Relaxed point defects in K2MnAsBO6 (P21)

Each is one defect in a periodic cell, named by the atoms that it adds and removes. Nearby atoms may have rearranged, and its site needn't be the most stable one. Unless it was free, the lattice is the bulk crystal's, which may come from another functional.

One O vacancy (As8B8K16Mn8O47), relaxed in r2SCAN+U:
87
Lattice="-7.0169 7.2053 5.3697 -7.0169 -7.2053 5.3697 -12.7778 0 22.8814" pbc="T T T"
K -3.02 1.377 3.319
As -5.835 -0.666 5.465
O -4.815 0.762 5.62
O -5.161 -1.93 6.343
O -7.27 -0.294 6.29
O -7.973 2.763 7.012
O -8.055 -4.432 7.069
K -7.03 -2.273 8.379
K -6.36 1.374 8.609
K -9.99 1.445 8.675
O -9.237 -1.293 9.723
O -9.232 5.9 9.682
O -10.365 -3.437 9.8
O -10.388 3.78 9.812
B -9.46 -2.536 10.212
B -9.463 4.667 10.228
O -8.209 1.707 10.56
As -12.841 -0.663 10.84
Mn -11.979 -3.875 10.959
O -11.814 0.754 11.021
Mn -11.96 3.328 10.993
O -8.552 -2.869 11.313
Mn -8.432 -0.197 11.298
O -14.287 -0.302 11.65
O -12.168 -1.938 11.709
B -10.937 -6.123 12.113
B -10.929 1.087 12.148
O -10.002 0.205 12.547
O -11.162 -4.878 12.596
O -11.2 2.311 12.66
K -10.337 -2.228 13.602
K -10.438 5.021 13.67
K -13.997 -2.318 13.825
K -13.454 1.303 13.93
K -9.671 1.228 14.909
O -12.326 -0.781 15.285
O -12.455 6.362 15.278
O -13.148 -3.884 16.031
O -15.264 1.625 16.006
O -13.128 3.247 16.033
O -15.612 -2.828 16.716
Mn -15.477 -0.341 16.727
As -12.208 -0.669 16.937
As -14.57 2.897 16.86
As -14.543 -4.32 16.993
O -11.247 0.791 17.173
O -13.663 -0.361 17.748
O -11.497 -1.93 17.797
O -17.07 0.169 17.902
O -14.376 2.755 18.502
K -13.361 -2.212 19.839
K -12.743 1.363 20.04
K -16.401 1.411 20.08
O -15.627 -1.289 21.128
O -16.761 -3.437 21.213
O -16.75 3.79 21.205
O -15.648 5.95 21.16
B -15.863 -2.529 21.622
B -15.869 4.699 21.637
O -14.658 1.675 22.056
As -19.243 -0.645 22.276
Mn -18.352 -3.849 22.435
O -18.179 0.751 22.388
Mn -18.367 3.345 22.358
O -14.968 -2.846 22.738
Mn -14.847 -0.268 22.786
O -20.657 -0.229 23.123
O -18.568 -1.912 23.157
B -17.336 1.093 23.542
B -17.318 -6.088 23.612
O -16.432 0.204 23.974
O -17.621 2.322 24.037
O -17.521 -4.834 24.083
K -16.754 -2.188 25.123
K -20.434 -2.272 25.186
K -19.769 1.295 25.413
O -18.812 -0.829 26.707
O -18.781 6.385 26.71
O -21.667 1.673 27.376
O -19.539 3.287 27.414
O -19.542 -3.921 27.499
O -21.992 -2.829 28.123
Mn -21.85 -0.257 28.171
As -20.991 -4.27 28.308
As -20.969 2.93 28.262
O -23.428 0.21 29.364
K -23.746 -2.198 30.474
